Relaxed crystal structures

TiO (C2/m), no spin, relaxed in r2SCAN+U:
{"group": "C2/m", "cell": {"a": 9.359, "b": 4.131, "c": 5.854, "beta": 107.41}, "sites": [["Ti", "2c", 0, 0, 0.5], ["Ti", "4i", 0.3569, 0, 0.671], ["Ti", "4i", 0.3426, 0, 0.1777], ["O", "2b", 0, 0.5, 0], ["O", "4i", 0.1761, 0, 0.3483], ["O", "4i", 0.1785, 0, 0.8303]]}

Ti2O3 (R-3c), no spin, relaxed in r2SCAN+U:
{"group": "R-3c", "cell": {"a": 5.173, "c": 13.502}, "sites": [["Ti", "12c", 0, 0, 0.158], ["O", "18e", 0.3161, 0, 0.25]]}

Be2Ti5O12 (P2/m), relaxed in r2SCAN+U:
{"group": "P2/m", "cell": {"a": 4.75, "b": 8.751, "c": 4.564, "beta": 89.47}, "sites": [["Ti", "2i", 0, 0.3253, 0], ["Ti", "2l", 0.5, 0.1758, 0.5], ["Ti", "1h", 0.5, 0.5, 0.5], ["Be", "2m", 0.2829, 0, 0.9147], ["O", "2m", 0.3801, 0, 0.2498], ["O", "4o", 0.3086, 0.3338, 0.3], ["O", "4o", 0.1895, 0.1631, 0.7893], ["O", "2n", 0.1907, 0.5, 0.802]]}

BeTi2O3 (Amm2), no spin, relaxed in r2SCAN+U:
{"group": "Amm2", "cell": {"a": 2.863, "b": 8.232, "c": 4.78}, "sites": [["Be", "2a", 0, 0, 0], ["Ti", "4e", 0.5, 0.1609, 0.4856], ["O", "2a", 0, 0, 0.6682], ["O", "4d", 0, 0.1692, 0.1588]]}

TiO (Pm-3m), relaxed in r2SCAN+U:
{"group": "Pm-3m", "cell": {"a": 4.086}, "sites": [["Ti", "3c", 0, 0.5, 0.5], ["O", "3d", 0.5, 0, 0]]}
